Relaxed structures: NiAl(110) on AlF3(11−20) (rhombohedral trifluoride structure)

The metal film is strained to fit the substrate, and the learned potential PET-MAD placed it. DFT then relaxed the substrate's upper half and the film's two nearest planes, with the rest of the film rigid.

The substrate's slab alone (8 Al and 24 F atoms), relaxed in r2SCAN+rVV10:
32
Lattice="0.2838 4.9942 0 -6.9337 0 0 0 0 29.0887" pbc="T T F"
F -3.936 0.873 5.5
F -6.182 4.122 5.5
F -1.734 0 6.392
Al -3.481 0.057 6.85
Al -6.637 4.937 6.85
F -5.201 0 7.476
F -0.208 1.531 7.646
F -2.976 3.464 7.646
F -3.035 1.031 8.248
F -0.15 3.963 8.249
F -5.059 2.497 8.707
Al -6.786 2.47 9.167
Al -3.332 2.525 9.167
F -1.592 2.497 9.636
F -6.526 0.996 10.129
F -3.591 3.998 10.129
F -3.709 1.528 10.637
F -6.409 3.466 10.637
F -1.734 0 11.107
Al -3.472 0.032 11.578
Al -6.646 4.962 11.578
F -5.201 0 12.027
F -0.293 1.462 12.497
F -2.891 3.532 12.498
F -3.118 0.965 13.104
F -0.065 4.029 13.104
F -5.059 2.497 13.266
Al -6.779 2.438 13.893
Al -3.339 2.555 13.894
F -1.592 2.497 14.355
F -6.322 1.612 15.238
F -3.796 3.377 15.241

The strained film alone (12 Al and 12 Ni atoms), relaxed in r2SCAN+rVV10:
24
Lattice="0.2838 4.9942 0 -6.9337 0 0 0 0 29.0887" pbc="T T F"
Al -2.538 0.121 17.359
Al -0.132 1.785 17.359
Al -4.66 3.45 17.359
Ni -4.802 0.953 17.566
Ni -2.396 2.617 17.566
Ni 0.01 4.282 17.566
Al -6.004 0.12 19.444
Al -3.599 1.785 19.444
Al -1.193 3.45 19.444
Ni -1.335 0.953 19.476
Ni -5.863 2.617 19.476
Ni -3.457 4.282 19.476
Al -2.537 0.12 21.445
Ni -4.801 0.953 21.445
Al -0.131 1.785 21.445
Ni -2.395 2.617 21.445
Al -4.659 3.45 21.445
Ni 0.01 4.282 21.445
Al -6.004 0.12 23.465
Ni -1.334 0.953 23.465
Al -3.598 1.785 23.465
Ni -5.862 2.617 23.465
Al -1.192 3.45 23.465
Ni -3.456 4.282 23.465
